Relaxed structures from a DFT study of one HCl molecule in organosilicate glass (SiCOH) with two methyl groups to three Si (modelled as Si27C18O45H54)

They can include metastable forms, forms that only their symmetry keeps from distorting, and reference structures, such as a clean host or a free molecule. Many lattices were held, and may come from another functional. Learned potentials proposed many of the starting structures, and made any amorphous part.

A cell of the film with one added HCl (18 C, 1 Cl, 55 H, 45 O and 27 Si atoms), relaxed in r2SCAN+rVV10:
146
Lattice="12.0142 -0.9735 0.2358 -0.9962 12.2226 0.3549 0.2379 0.334 12.0871" pbc="T T T"
O 0.531 6.136 0.346
H 6.233 2.956 0.497
H 3.63 1.675 0.588
Si 2.015 5.536 0.578
H 7.931 2.689 0.926
O 4.128 8.77 0.944
H 10.011 9.699 1.406
Si 11.206 5.456 1.453
H 9.262 11.285 1.629
O 7.908 6.004 1.761
H -0.422 8.747 2.001
C 9.776 10.473 2.145
O 10.754 4.091 2.216
O 2.299 5.395 2.158
H 11.432 1.04 2.366
O 5.756 7.337 2.434
Si 4.626 8.491 2.443
H 9.702 1.336 2.539
C -0.566 7.763 2.458
H 10.715 10.876 2.533
Si 7.266 6.984 2.864
H 1.568 9.768 2.928
O 8.128 8.335 3.012
C 10.666 1.411 3.054
H 0.295 7.554 3.103
O 5.206 9.867 3.064
H 10.571 6.844 3.347
H 3.386 2.788 3.383
H 7.325 3.654 3.368
O 3.407 7.981 3.372
H 0.661 11.209 3.418
Si 11.013 3.153 3.528
Si 8.748 9.759 3.494
H 7.623 1.93 3.669
Si 2.058 4.856 3.672
C 1.467 10.529 3.705
H 2.399 11.105 3.725
O 0.541 4.299 3.786
H 5.769 0.302 3.934
H 10.636 0.753 3.927
O 7.516 10.74 3.937
H 4.335 4.154 3.992
H 1.117 2.032 4.085
C 7.364 2.883 4.143
C 3.371 3.636 4.074
O 7.262 6.164 4.249
Si 5.986 10.4 4.395
H 0.645 0.375 4.493
H 6.362 2.778 4.572
O 10.047 3.63 4.743
O 2.193 6.11 4.709
H 2.289 0.926 4.836
C 1.242 1.236 4.817
O 9.661 9.496 4.813
Si 3.067 7.451 4.867
H 3.276 3.259 5.096
C 5.099 11.85 5.086
Si 1.144 9.753 5.347
H 6.708 0.196 5.435
Si 8.604 3.322 5.435
O -0.311 9.026 5.402
O 6.06 9.186 5.489
H 4.206 11.506 5.624
Si 7.925 6.199 5.727
O 9.322 7.002 5.678
O 4.418 7.152 5.715
O 2.245 8.592 5.65
Si 10.143 8.38 5.877
O 8.161 4.689 6.223
Si 5.62 7.965 6.448
Si 0.628 1.711 6.482
O 8.698 2.142 6.535
O 1.241 10.856 6.523
H 7.94 11.201 6.459
O 11.052 1.027 6.621
O 6.871 6.96 6.693
H 4.734 4.944 6.863
O 1.371 3.04 7.077
H 5.836 3.589 7.11
Si 9.575 1.004 7.305
H 1.22 6.164 7.296
O 9.923 8.966 7.36
O 0.879 0.468 7.511
C 4.984 4.125 7.541
C 7.84 11.558 7.489
H 4.135 3.434 7.569
H 2.871 5.754 7.76
H 6.786 11.531 7.778
O 5.173 8.476 7.913
H 3.904 0.319 7.999
Si 0.827 11.371 8.017
C 1.828 5.703 8.081
H 8.39 10.853 8.119
H 11.112 6.316 8.287
Si 1.241 3.989 8.4
O -0.036 10.213 8.768
O 9.696 1.397 8.88
Si 10.485 8.606 8.857
C 2.362 11.778 8.918
H 1.717 6.306 8.99
H 9.516 6.361 9.037
H 3.02 10.911 9.032
Cl 6.298 1.08 9.096
O 11.698 3.109 9.083
C 10.526 6.785 9.086
H 6.726 2.314 9.16
Si 5.434 4.702 9.237
O 5.468 6.311 9.391
Si 5.579 7.915 9.391
O 2.08 3.253 9.593
O 6.912 4.06 9.573
O 7.085 8.367 9.736
Si 10.448 2.444 9.87
O 9.509 9.377 9.902
H 2.15 12.196 9.905
H 10.968 6.484 10.041
O 9.42 3.647 10.237
O 4.44 4.137 10.386
O 4.558 8.579 10.45
H 1.489 9.109 10.596
H 7.231 11.389 10.572
Si 8.135 9.119 10.727
Si 7.978 4.076 10.817
Si 3.058 3.442 10.873
H 4.074 1.218 11.109
H 11.611 0.712 11.171
O 8.031 5.62 11.308
C 10.998 1.589 11.405
H 2.235 10.474 11.441
C 7.456 10.689 11.382
C 2.028 9.402 11.501
C 3.394 1.835 11.703
Si 3.587 8.467 11.743
H 2.469 1.274 11.875
H 7.357 1.93 11.871
H 10.133 1.257 11.988
H 11.587 2.27 12.03
O 2.346 4.433 11.952
O 3.33 6.884 12.02
O 8.502 8.115 11.963
H 6.536 10.511 11.95
H 8.181 11.171 12.044
C 7.443 2.974 12.193
O 10.331 6.221 12.439
Si 8.76 6.579 12.368
H 1.364 9.237 12.356

A cell of the film with one added HCl (18 C, 1 Cl, 55 H, 45 O and 27 Si atoms), relaxed in r2SCAN+rVV10:
146
Lattice="12.0142 -0.9735 0.2358 -0.9962 12.2226 0.3549 0.2379 0.334 12.0871" pbc="T T T"
Si 1.98 5.628 0.534
O 0.556 6.381 0.463
H 1.304 9.042 0.463
H 3.089 1.772 0.628
H 6.455 2.998 0.668
H 8.197 2.841 0.942
O 4.325 8.693 0.945
Cl 5.261 -0.06 1.053
Si 11.174 5.561 1.505
H 10.136 9.653 1.487
H 9.233 11.168 1.593
O 7.9 5.986 1.733
H 4.755 11.136 2.048
O 10.747 4.12 2.137
O 2.359 5.301 2.068
H 11.387 1.058 2.202
C 9.806 10.44 2.172
H -0.513 8.776 2.267
H 9.662 1.353 2.431
Si 4.692 8.409 2.476
O 5.783 7.237 2.611
H 10.69 10.954 2.56
C 10.642 1.417 2.918
C 11.323 6.786 2.865
Si 7.334 6.925 2.906
O 8.157 8.303 3.014
H 1.592 9.72 2.984
O 5.274 9.809 3.084
H 0.127 7.487 3.304
O 3.405 7.979 3.344
H 3.393 2.726 3.376
Si 11.005 3.145 3.423
H 7.279 3.653 3.361
H 0.611 11.118 3.448
H 10.411 6.79 3.469
Si 8.797 9.707 3.523
H 7.57 1.925 3.628
Si 2.065 4.805 3.589
O 0.539 4.267 3.672
C 1.452 10.488 3.748
H 2.349 11.117 3.749
H 10.634 0.742 3.78
H 5.78 0.193 3.972
H 1.054 1.952 4.01
C 3.361 3.588 4.049
H 4.328 4.102 3.979
O 7.567 10.683 3.995
C 7.34 2.874 4.126
O 7.455 6.088 4.268
Si 6.046 10.325 4.449
H 0.616 0.301 4.474
H 6.353 2.77 4.589
O 2.18 6.079 4.612
H 2.264 0.882 4.747
O 10.054 3.592 4.661
C 1.212 1.176 4.758
Si 3.067 7.401 4.827
O 9.711 9.419 4.832
H 3.239 3.236 5.076
C 5.132 11.76 5.131
Si 8.628 3.269 5.385
Si 1.179 9.714 5.4
H 6.744 0.132 5.456
O -0.273 8.988 5.506
O 6.105 9.073 5.491
O 2.277 8.536 5.649
O 4.423 7.07 5.658
H 4.254 11.408 5.687
Si 7.994 6.124 5.793
O 9.353 6.986 5.864
Si 10.183 8.366 5.963
O 8.242 4.606 6.255
Si 0.654 1.687 6.431
O 8.739 2.034 6.42
Si 5.619 7.851 6.435
O 11.056 0.851 6.644
O 1.323 10.807 6.582
H 7.818 11.106 6.55
O 6.846 6.825 6.694
O 1.309 3.105 6.91
H 4.744 4.889 6.908
H 1.152 6.248 7.115
H 5.839 3.54 7.213
Si 9.567 0.933 7.285
O 9.99 9.051 7.408
O 1.078 0.542 7.511
H 4.119 3.395 7.619
C 4.972 4.081 7.607
H 2.801 5.806 7.571
C 7.753 11.515 7.562
C 1.758 5.775 7.894
O 5.156 8.38 7.886
H 6.702 11.55 7.867
H 4.095 0.239 8.031
Si 0.94 11.398 8.057
Si 1.167 4.067 8.223
H 8.28 10.814 8.215
H 11.231 6.414 8.323
O 9.644 1.41 8.837
H 1.665 6.378 8.806
O 11.621 3.16 8.896
Si 10.539 8.684 8.911
O 0.001 10.328 8.852
C 2.506 11.733 8.952
H 9.638 6.405 9.081
C 10.633 6.863 9.125
H 3.109 10.826 9.072
Si 5.389 4.663 9.313
O 2.009 3.355 9.424
Si 5.572 7.88 9.385
O 5.416 6.284 9.46
O 6.839 4.044 9.691
O 7.09 8.345 9.693
Si 10.423 2.498 9.765
O 9.506 9.401 9.94
H 2.312 12.156 9.939
O 9.408 3.699 10.143
H 11.086 6.576 10.079
O 4.336 4.108 10.423
O 4.575 8.62 10.423
H 7.21 11.412 10.48
Si 8.098 9.133 10.706
Si 2.866 3.536 10.788
Si 7.997 4.106 10.817
H 1.553 9.364 10.782
H 11.675 0.803 11.022
H 3.655 1.245 11.213
C 11.05 1.664 11.282
O 8.098 5.672 11.258
C 7.377 10.711 11.304
C 2.966 1.943 11.694
C 2.164 9.559 11.668
H 2.445 10.617 11.673
H 1.983 1.464 11.758
O 2.116 4.615 11.752
Si 3.667 8.512 11.76
H 6.42 10.537 11.806
H 10.214 1.305 11.892
H 11.642 2.356 11.892
H 7.578 1.994 12.017
O 3.338 6.939 11.998
O 8.424 8.165 11.981
H 8.052 11.195 12.016
C 7.64 3.054 12.282
Si 8.757 6.632 12.353
O 10.347 6.371 12.463

A cell of the film with one added HCl (18 C, 1 Cl, 55 H, 45 O and 27 Si atoms), relaxed in r2SCAN+rVV10:
146
Lattice="12.0142 -0.9735 0.2358 -0.9962 12.2226 0.3549 0.2379 0.334 12.0871" pbc="T T T"
H 7.598 1.802 0.254
O 0.556 6.072 0.339
Si 8.505 6 0.383
H 1.099 8.909 0.379
H 3.6 1.669 0.556
Si 2.059 5.519 0.592
H 6.215 4.443 0.768
O 4.139 8.87 0.932
Si 11.233 5.398 1.445
Cl 5.227 4.115 1.549
H 10.075 9.805 1.468
H 9.271 11.373 1.639
O 8.038 6.039 1.928
H -0.519 8.757 1.864
O 2.258 5.286 2.172
C 9.795 10.585 2.184
O 10.819 4.082 2.303
O 5.843 7.449 2.348
C -0.573 7.787 2.367
Si 4.663 8.553 2.417
H 11.364 1.069 2.473
H 10.713 11.022 2.587
H 9.646 1.405 2.668
Si 7.305 7.078 2.91
H 1.584 9.828 2.944
H 0.334 7.662 2.969
O 8.174 8.429 3.034
O 5.206 9.929 3.07
C 10.615 1.446 3.176
H 10.599 6.84 3.302
O 3.461 7.982 3.333
H 0.661 11.26 3.425
H 3.409 2.76 3.523
H 7.372 3.671 3.463
Si 8.763 9.861 3.527
Si 11.023 3.177 3.641
Si 2.062 4.829 3.718
C 1.471 10.59 3.721
H 2.398 11.173 3.745
H 7.672 1.96 3.816
H 5.766 0.381 3.931
O 0.551 4.276 3.905
H 10.578 0.775 4.039
O 7.511 10.82 3.961
H 1.073 1.989 4.096
C 3.346 3.612 4.206
H 4.319 4.114 4.209
C 7.408 2.924 4.262
O 7.191 6.321 4.325
Si 5.977 10.471 4.4
H 0.588 0.343 4.538
C 6.069 -0.306 4.726
H 6.398 2.834 4.675
O 2.213 6.14 4.679
H 2.244 0.885 4.846
C 1.199 1.203 4.838
O 10.075 3.717 4.845
Si 3.089 7.476 4.829
O 9.674 9.606 4.849
H 3.151 3.242 5.216
Si 1.147 9.785 5.349
O -0.317 9.072 5.382
H 6.666 0.252 5.452
Si 8.631 3.419 5.542
O 6.049 9.264 5.5
O 2.252 8.618 5.598
H 4.168 11.566 5.592
O 9.295 7.111 5.702
O 4.432 7.198 5.698
Si 7.896 6.313 5.784
Si 10.149 8.466 5.891
O 8.155 4.806 6.27
Si 0.629 1.71 6.508
Si 5.59 8.047 6.457
O 1.243 10.835 6.575
H 7.738 11.33 6.61
O 11.044 0.995 6.69
O 8.758 2.28 6.688
H 5.131 4.841 6.676
O 6.853 7.069 6.768
O 1.369 3.062 7.046
H 5.765 3.29 7.243
H 1.24 6.189 7.224
Si 9.592 1.083 7.414
H 4.048 3.665 7.432
O 9.964 9.049 7.381
C 5.053 4.092 7.469
O 0.942 0.5 7.557
H 2.915 5.768 7.581
C 7.726 11.693 7.642
O 5.079 8.583 7.894
C 1.897 5.734 7.973
H 6.687 11.741 7.985
H 3.971 0.273 8.054
Si 0.848 11.377 8.065
H 11.209 6.35 8.234
H 8.255 10.947 8.243
Si 1.3 4.038 8.355
O -0.055 10.265 8.846
H 9.587 6.332 8.923
H 1.858 6.354 8.877
Si 10.492 8.611 8.87
O 9.779 1.448 8.991
C 10.582 6.783 9.022
C 2.407 11.738 8.962
O 11.77 3.194 9.075
Si 5.46 4.764 9.139
H 3.036 10.848 9.067
O 5.184 6.358 9.292
O 7.028 4.451 9.437
Si 5.434 7.946 9.354
O 2.165 3.306 9.528
O 6.975 8.28 9.695
Si 10.532 2.569 9.905
O 9.437 9.258 9.923
H 10.993 6.464 9.986
H 2.197 12.141 9.954
O 9.482 3.784 10.181
O 4.583 4.028 10.296
O 4.462 8.635 10.443
H 7.496 1.536 10.707
Si 7.947 3.935 10.664
Si 8.068 8.909 10.722
H 1.401 9.102 10.704
Si 3.153 3.454 10.81
H 7.259 11.203 10.773
H 4.045 1.171 11.098
H 11.778 0.972 11.282
C 7.322 2.366 11.402
C 11.096 1.805 11.482
C 7.428 10.428 11.528
H 2.136 10.495 11.512
H 6.252 2.422 11.611
C 1.963 9.418 11.587
C 3.385 1.838 11.66
H 2.427 1.329 11.809
O 7.897 5.131 11.793
O 8.417 7.757 11.814
Si 3.552 8.523 11.784
O 2.471 4.482 11.865
H 6.483 10.244 12.048
H 10.246 1.419 12.053
H 11.62 2.539 12.103
O 3.346 6.95 12.132
H 8.151 10.822 12.248
O 10.321 6.023 12.418

A cell of the film with one added HCl (18 C, 1 Cl, 55 H, 45 O and 27 Si atoms), relaxed in r2SCAN+rVV10:
146
Lattice="12.0142 -0.9735 0.2358 -0.9962 12.2226 0.3549 0.2379 0.334 12.0871" pbc="T T T"
O 0.539 5.986 0.322
H 4.066 1.673 0.44
H 6.331 2.897 0.595
Si 2.029 5.424 0.633
H 8.044 2.676 0.984
O 3.884 8.742 1.004
Si 11.248 5.451 1.427
H 9.874 9.817 1.557
H 8.983 11.341 1.635
H -0.222 8.785 1.65
O 7.975 6.099 1.812
O 2.235 5.363 2.231
C -0.432 7.891 2.246
C 9.547 10.617 2.227
O 10.757 4.2 2.341
O 5.73 7.381 2.296
H 11.269 1.123 2.447
Si 4.535 8.464 2.446
H 10.441 11.12 2.6
H 9.556 1.477 2.651
H 1.637 9.774 2.816
Si 7.207 7.055 2.854
H 0.418 7.711 2.913
H 10.713 7.125 3.116
O 7.986 8.442 3.093
O 5.073 9.859 3.065
C 10.528 1.514 3.151
H 0.651 11.174 3.254
H 3.305 2.733 3.396
H 7.336 3.582 3.482
O 3.434 7.861 3.454
Si 10.963 3.233 3.636
Si 8.559 9.884 3.579
C 1.478 10.536 3.582
H 2.38 11.155 3.625
Si 2.02 4.812 3.746
H 5.593 0.399 3.843
H 7.634 1.885 3.913
O 0.499 4.276 3.887
H 10.491 0.846 4.018
H 4.295 4.072 4.001
O 7.303 10.822 4.043
H 0.967 2.048 4.121
C 3.324 3.569 4.101
O 7.126 6.227 4.238
C 7.373 2.869 4.314
Si 5.756 10.463 4.419
H 0.524 0.381 4.52
C 5.819 -0.295 4.658
H 6.368 2.801 4.741
H 2.176 0.94 4.801
C 1.127 1.242 4.833
O 2.177 6.046 4.802
O 10.03 3.744 4.863
Si 3.015 7.409 4.946
O 9.496 9.636 4.885
H 3.249 3.177 5.119
Si 1.104 9.789 5.226
O -0.395 9.157 5.264
H 6.38 0.25 5.423
H 3.875 11.606 5.462
Si 8.598 3.429 5.574
O 9.262 7.078 5.561
O 2.123 8.577 5.601
O 5.774 9.314 5.576
Si 7.847 6.308 5.692
Si 10.065 8.455 5.825
O 4.311 7.17 5.895
O 8.084 4.824 6.258
O 1.259 10.912 6.38
Si 0.589 1.681 6.537
Si 5.517 8.049 6.539
H 7.626 11.493 6.505
O 6.851 7.136 6.657
O 11.012 1.007 6.753
O 8.754 2.335 6.754
H 4.958 4.753 6.807
C 8.654 -0.485 7.217
O 1.369 2.978 7.152
H 5.851 3.285 7.232
H 1.305 6.119 7.418
O 9.9 8.926 7.358
O 0.881 0.4 7.509
Si 9.551 1.1 7.459
H 4.118 3.401 7.58
C 5.057 3.964 7.559
H 3.936 0.372 7.832
H 2.956 5.628 7.798
Si 0.892 11.345 7.91
H 6.633 11.763 7.955
O 5.181 8.509 8.055
H 8.195 10.919 8.064
C 1.927 5.615 8.165
H 11.135 6.211 8.203
Si 1.273 3.925 8.483
O 0.084 10.107 8.602
C 2.468 11.775 8.745
Si 10.592 8.521 8.778
H 3.166 10.931 8.759
H 9.58 6.305 9.028
C 10.601 6.706 9.022
O 9.715 1.406 9.05
H 1.883 6.203 9.09
O 11.733 3.101 9.157
Si 5.499 4.618 9.231
O 5.617 6.235 9.271
Si 5.751 7.823 9.427
O 7.293 8.282 9.637
O 2.084 3.165 9.683
O 6.921 3.965 9.66
H 2.296 12.12 9.766
O 9.715 9.315 9.922
Si 10.476 2.506 9.989
H 11.08 6.407 9.96
H 1.954 8.728 10.021
O 9.459 3.737 10.279
O 4.41 4.204 10.362
H 7.173 11.238 10.412
O 4.908 8.369 10.686
Si 8.274 9.064 10.671
Si 3.123 3.391 10.912
Si 7.989 4.057 10.869
H 2.313 10.189 10.945
H 10.946 10.233 10.906
H 4.17 1.155 10.985
C 2.179 9.109 11.023
C 7.591 10.666 11.246
O 7.977 5.605 11.391
Cl -0.14 11.782 11.388
H 11.684 0.93 11.453
C 11.003 1.774 11.587
H 1.297 8.934 11.645
C 3.634 1.802 11.685
Si 3.663 8.305 11.725
H 8.377 11.277 11.698
O 8.595 8.102 11.944
H 7.474 1.891 11.952
H 6.8 10.507 11.987
H 2.772 1.251 12.073
O 2.414 4.293 12.072
O 3.372 6.744 12.081
H 10.136 1.433 12.161
H 11.516 2.54 12.181
C 7.54 2.939 12.267
O 10.342 6.135 12.414
Si 8.788 6.563 12.391

A cell of the film with one added HCl (18 C, 1 Cl, 55 H, 45 O and 27 Si atoms), relaxed in r2SCAN+rVV10:
146
Lattice="12.0142 -0.9735 0.2358 -0.9962 12.2226 0.3549 0.2379 0.334 12.0871" pbc="T T T"
O 0.493 6 0.366
H 3.94 1.671 0.485
Si 2.012 5.497 0.611
H 7.715 2.546 0.681
O 4.027 8.751 0.958
H 9.819 9.728 1.337
Si 11.178 5.408 1.457
H 9.121 11.334 1.561
O 7.941 6.048 1.815
H -0.514 8.772 1.826
C 9.637 10.519 2.071
O 2.3 5.455 2.197
O 10.726 4.123 2.347
O 5.725 7.335 2.385
Si 4.587 8.482 2.436
H 10.605 10.9 2.41
H 11.382 1.049 2.494
C 11.418 6.841 2.584
H 9.663 1.374 2.696
Si 7.225 7.015 2.881
H 1.532 9.801 2.87
H 0.297 7.68 2.969
O 5.182 9.87 3.018
O 8.031 8.397 3.054
C 10.635 1.438 3.194
H 3.322 2.753 3.31
H 10.565 6.9 3.268
O 3.414 7.981 3.425
H 0.693 11.267 3.4
H 7.438 3.522 3.525
Si 8.664 9.838 3.468
Si 11.023 3.18 3.644
Si 2.089 4.855 3.694
C 1.477 10.551 3.664
H 2.431 11.088 3.676
O 0.575 4.298 3.829
H 5.698 0.358 3.876
H 4.363 4.067 3.885
O 7.443 10.825 3.935
H 7.732 1.829 3.976
C 3.383 3.59 4.012
H 10.61 0.785 4.072
H 1.043 2.068 4.251
O 7.179 6.201 4.274
C 7.467 2.817 4.364
Si 5.915 10.445 4.357
H 0.605 0.388 4.599
H 6.457 2.754 4.783
O 2.257 6.072 4.768
O 9.631 9.6 4.753
H 2.251 0.954 4.922
C 1.198 1.243 4.944
O 10.125 3.673 4.905
Si 3.065 7.454 4.915
H 3.327 3.2 5.032
C 4.965 11.869 5.02
O -0.355 9.086 5.31
Si 1.119 9.766 5.293
H 6.517 0.182 5.439
O 6.006 9.259 5.475
H 4.036 11.503 5.473
Si 8.688 3.39 5.623
O 9.279 7.092 5.589
O 2.174 8.58 5.645
Si 7.892 6.279 5.73
O 4.397 7.221 5.809
Si 10.105 8.463 5.795
O 8.177 4.798 6.28
Si 5.61 8.065 6.483
O 1.215 10.871 6.474
Si 0.632 1.675 6.634
H 7.613 11.439 6.624
H 4.945 4.867 6.679
O 6.874 7.071 6.711
O 8.846 2.316 6.822
O 11.038 0.865 6.862
O 1.312 3.046 7.194
H 5.597 3.313 7.219
O 9.9 9.04 7.282
H 3.878 3.675 7.43
H 1.17 6.177 7.43
Si 9.575 1.052 7.548
C 4.882 4.107 7.463
O 1.036 0.455 7.667
C 7.614 11.728 7.68
H 2.842 5.755 7.793
O 5.208 8.645 7.937
H 4.077 0.01 7.988
Si 0.888 11.267 8.017
H 6.578 11.817 8.021
H 11.034 6.284 8.146
C 1.821 5.706 8.175
H 8.093 10.909 8.227
Si 1.212 4.005 8.517
O -0.066 10.138 8.695
Si 10.43 8.58 8.762
H 9.42 6.347 8.855
C 10.435 6.753 8.936
C 2.477 11.506 8.901
H 3.052 10.576 8.974
O 9.752 1.372 9.137
Si 5.334 4.77 9.127
H 1.766 6.307 9.092
O 11.68 3.158 9.21
O 5.211 6.384 9.239
O 6.856 4.3 9.414
Si 5.482 7.958 9.396
H 0.589 0.461 9.507
O 2.036 3.234 9.699
O 9.423 9.31 9.801
H 10.845 6.426 9.897
O 6.999 8.253 9.851
H 2.318 11.903 9.905
Si 10.391 2.598 10.013
O 9.32 3.813 10.075
O 4.417 4.163 10.322
O 4.457 8.628 10.449
H 1.381 9.093 10.618
H 6.826 11.12 10.62
Si 7.859 4.155 10.671
Si 8.118 9.047 10.729
Si 3.103 3.426 10.909
H 4.169 1.213 10.993
Cl -0.521 12.329 11.109
O 7.908 5.614 11.389
C 7.458 10.637 11.373
H 7.252 1.889 11.471
C 1.911 9.359 11.537
H 2.07 10.441 11.536
H 8.276 11.324 11.607
C 3.571 1.823 11.678
C 10.794 2.072 11.727
Si 3.496 8.463 11.746
H 11.728 1.51 11.781
C 7.288 2.898 11.896
H 2.691 1.246 11.972
O 3.267 6.869 11.995
O 8.593 8.084 11.959
H 9.997 1.442 12.135
O 2.441 4.367 12.062
H 6.284 3.156 12.247
H 6.85 10.483 12.271
H 10.885 2.955 12.368
O 10.289 6.065 12.419
Si 8.745 6.538 12.392
H 1.252 9.13 12.379

A cell of the film with one added HCl (18 C, 1 Cl, 55 H, 45 O and 27 Si atoms), relaxed in r2SCAN+rVV10:
146
Lattice="12.0142 -0.9735 0.2358 -0.9962 12.2226 0.3549 0.2379 0.334 12.0871" pbc="T T T"
C 7.53 2.765 0.259
H 1.415 9.105 0.435
Si 2.016 5.656 0.491
O 0.613 6.45 0.49
H 3.153 1.852 0.588
H 6.599 3.061 0.753
O 4.417 8.662 0.907
Cl 5.315 -0.059 0.99
H 8.351 2.925 0.969
Si 11.214 5.598 1.506
H 10.182 9.666 1.464
H 9.296 11.19 1.584
O 7.923 6.003 1.671
O 2.441 5.276 2.003
H 4.803 11.139 1.991
H 11.413 1.062 2.14
O 10.782 4.138 2.095
C 9.861 10.451 2.157
H -0.493 8.784 2.334
H 9.692 1.366 2.381
Si 4.75 8.401 2.449
O 5.836 7.232 2.638
H 10.749 10.951 2.55
C 10.675 1.425 2.86
C 11.338 6.783 2.9
Si 7.398 6.925 2.875
H 1.633 9.712 2.949
O 8.217 8.307 2.973
O 5.316 9.812 3.046
H 3.451 2.708 3.346
H 0.135 7.466 3.34
O 3.446 7.979 3.296
Si 11.055 3.149 3.369
H 7.329 3.643 3.359
H 0.675 11.125 3.418
Si 2.125 4.792 3.525
H 10.42 6.771 3.493
Si 8.844 9.712 3.499
H 7.626 1.917 3.626
O 0.597 4.257 3.591
H 10.669 0.751 3.723
C 1.51 10.485 3.712
H 2.417 11.099 3.702
H 5.822 0.188 3.941
H 4.381 4.087 3.948
H 1.086 1.943 3.96
C 3.412 3.576 4.01
O 7.607 10.679 3.966
C 7.403 2.866 4.125
O 7.579 6.075 4.222
H 0.656 0.293 4.436
Si 6.084 10.318 4.416
O 2.224 6.068 4.546
H 6.424 2.762 4.605
O 10.126 3.586 4.628
H 2.308 0.878 4.686
C 1.255 1.17 4.709
Si 3.108 7.39 4.775
O 9.747 9.425 4.816
H 3.275 3.235 5.039
C 5.165 11.749 5.1
H 6.767 0.116 5.438
Si 8.706 3.265 5.366
O 6.14 9.059 5.448
Si 1.239 9.717 5.367
O -0.221 9.013 5.486
O 4.46 7.052 5.609
O 2.318 8.519 5.604
H 4.28 11.392 5.642
Si 8.07 6.123 5.763
O 9.412 7.004 5.877
Si 10.237 8.388 5.953
O 8.329 4.609 6.232
Si 0.716 1.683 6.388
O 8.823 2.038 6.407
Si 5.659 7.828 6.385
O 1.412 10.806 6.548
H 7.844 11.109 6.492
O 11.115 0.807 6.624
O 6.887 6.802 6.633
O 1.347 3.117 6.848
H 4.494 4.847 7.032
H 1.1 6.244 7.047
H 5.984 3.904 7.095
Si 9.624 0.906 7.257
O 10.058 9.086 7.393
O 1.184 0.559 7.469
H 2.764 5.887 7.52
C 7.786 11.503 7.51
C 5.05 4.117 7.625
H 4.457 3.195 7.662
C 1.721 5.803 7.833
O 5.203 8.348 7.843
H 6.737 11.548 7.818
H 4.202 0.226 7.968
Si 1.034 11.41 8.02
H 8.304 10.785 8.15
Si 1.199 4.073 8.166
H 11.283 6.445 8.325
H 1.591 6.403 8.742
O 9.697 1.356 8.817
O 0.085 10.354 8.823
O 11.658 3.12 8.86
Si 10.615 8.725 8.896
C 2.606 11.739 8.906
H 3.198 10.829 9.043
H 9.695 6.456 9.093
C 10.694 6.905 9.125
Si 5.458 4.683 9.334
Si 5.665 7.897 9.343
O 2.078 3.386 9.356
O 5.576 6.3 9.462
O 7.171 8.421 9.611
Si 10.47 2.455 9.738
O 6.862 3.988 9.753
O 9.59 9.455 9.926
H 2.422 12.187 9.886
O 9.448 3.65 10.112
H 11.152 6.626 10.079
O 4.35 4.202 10.423
O 4.662 8.624 10.384
H 7.351 11.487 10.479
Si 2.885 3.593 10.745
Si 8.166 9.179 10.662
Si 8.068 4.091 10.826
H 1.644 9.407 10.754
H 11.727 0.764 10.995
H 3.675 1.303 11.177
O 8.199 5.672 11.203
C 11.107 1.63 11.255
C 7.438 10.745 11.279
C 2.269 9.6 11.631
H 2.572 10.651 11.621
C 3.002 2.01 11.667
O 2.085 4.668 11.676
Si 3.747 8.518 11.717
H 6.442 10.571 11.698
H 2.02 1.535 11.765
H 10.274 1.276 11.872
H 11.705 2.323 11.857
O 3.377 6.952 11.939
O 8.46 8.179 11.919
H 7.702 2.028 12.13
H 8.064 11.179 12.065
Si 8.811 6.654 12.306
O 10.403 6.429 12.458
